Relaxed crystal structures

Ga2Te2Se (Imm2), relaxed in HSE06+D3:
{"group": "Imm2", "cell": {"a": 4.074, "b": 12.033, "c": 5.695}, "sites": [["Ga", "4d", 0, 0.1537, 0], ["Te", "4d", 0, 0.3483, 0.205], ["Se", "2a", 0, 0, 0.2532]]}

Ga2Se3 (Cc), relaxed in HSE06+D3:
{"group": "Cc", "cell": {"a": 6.605, "b": 11.536, "c": 6.591, "beta": 108.78}, "sites": [["Ga", "4a", 0.0304, 0.4151, 0.0035], ["Ga", "4a", 0, 0.7532, 0], ["Se", "4a", 0.3599, 0.0791, 0.1159], ["Se", "4a", 0.4014, 0.4202, 0.1448], ["Se", "4a", 0.3895, 0.7381, 0.1112]]}

CdGa2Se4 (I-4), relaxed in HSE06+D3:
{"group": "I-4", "cell": {"a": 5.695, "c": 10.672}, "sites": [["Cd", "2a", 0, 0, 0], ["Ga", "2b", 0, 0, 0.5], ["Ga", "2c", 0, 0.5, 0.25], ["Se", "8g", 0.2775, 0.2564, 0.1401]]}

CdGa2Se2S2 (C2), relaxed in HSE06+D3:
{"group": "C2", "cell": {"a": 8.022, "b": 10.354, "c": 5.669, "beta": 136.25}, "sites": [["Cd", "2a", 0, 0, 0], ["Ga", "2a", 0, 0.5023, 0], ["Ga", "2b", 0, 0.7587, 0.5], ["Se", "4c", 0.2503, 0.1458, 0.9691], ["S", "4c", 0.7329, 0.8681, 0.46]]}

HgGa2Se4 (I-4), relaxed in HSE06+D3:
{"group": "I-4", "cell": {"a": 5.681, "c": 10.712}, "sites": [["Hg", "2a", 0, 0, 0], ["Ga", "2b", 0, 0, 0.5], ["Ga", "2c", 0, 0.5, 0.25], ["Se", "8g", 0.2796, 0.256, 0.1409]]}

ZnGa2Se4 (I-4), relaxed in HSE06+D3:
{"group": "I-4", "cell": {"a": 5.478, "c": 10.779}, "sites": [["Zn", "2a", 0, 0, 0], ["Ga", "2b", 0, 0, 0.5], ["Ga", "2c", 0, 0.5, 0.25], ["Se", "8g", 0.2693, 0.238, 0.1346]]}

InGaSeS2 (Cmc21), relaxed in HSE06+D3:
{"group": "Cmc2_1", "cell": {"a": 3.773, "b": 19.245, "c": 6.191}, "sites": [["Ga", "4a", 0, 0.3896, 0.848], ["In", "4a", 0, 0.8407, 0.2967], ["Se", "4a", 0, 0.2792, 0.0399], ["S", "4a", 0, 0.4023, 0.4899], ["S", "4a", 0, 0.9391, -0.0021]]}

CdGa2Se2S2 (Fmm2), relaxed in HSE06+D3:
{"group": "Fmm2", "cell": {"a": 7.449, "b": 7.568, "c": 11.482}, "sites": [["Cd", "4a", 0, 0, 0], ["Ga", "8b", 0.25, 0.25, 0.2595], ["Se", "8d", 0.2815, 0, 0.1325], ["S", "8c", 0, 0.2742, 0.8762]]}

CdGa2SeS3 (P2), relaxed in HSE06+D3:
{"group": "P2", "cell": {"a": 5.529, "b": 10.211, "c": 5.586, "beta": 89.38}, "sites": [["Cd", "1a", 0, 0, 0], ["Cd", "1d", 0.5, 0.515, 0.5], ["Ga", "1a", 0, 0.5144, 0], ["Ga", "1d", 0.5, 0.0034, 0.5], ["Ga", "1c", 0.5, 0.2657, 0], ["Ga", "1b", 0, 0.7584, 0.5], ["Se", "2e", 0.2489, 0.1511, 0.2822], ["S", "2e", 0.768, 0.6478, 0.7705], ["S", "2e", 0.7281, 0.8663, 0.2688], ["S", "2e", 0.2332, 0.3794, 0.7708]]}

MgGa2Se4 (I-4), relaxed in HSE06+D3:
{"group": "I-4", "cell": {"a": 5.641, "c": 10.661}, "sites": [["Mg", "2a", 0, 0, 0], ["Ga", "2b", 0, 0, 0.5], ["Ga", "2c", 0, 0.5, 0.25], ["Se", "8g", 0.2721, 0.2509, 0.137]]}

CdGa2Se2S2 (P21), relaxed in HSE06+D3:
{"group": "P2_1", "cell": {"a": 5.626, "b": 10.4, "c": 5.578, "beta": 89.85}, "sites": [["Cd", "2a", 0.742, 0, 0.7418], ["Ga", "2a", 0.7584, 0.4976, 0.744], ["Ga", "2a", 0.2435, 0.2485, 0.7432], ["Se", "2a", -0.0042, 0.1411, 0.0308], ["S", "2a", 0.4699, 0.1324, 0.4807], ["Se", "2a", 0.4689, 0.8552, 0.0098], ["S", "2a", 0.014, 0.8642, 0.4873]]}

CdGa2Se2S2 (R-3m), relaxed in HSE06+D3:
{"group": "R-3m", "cell": {"a": 3.838, "c": 37.287}, "sites": [["Cd", "3a", 0, 0, 0], ["Ga", "6c", 0, 0, 0.2372], ["S", "6c", 0, 0, 0.2956], ["Se", "6c", 0, 0, 0.125]]}
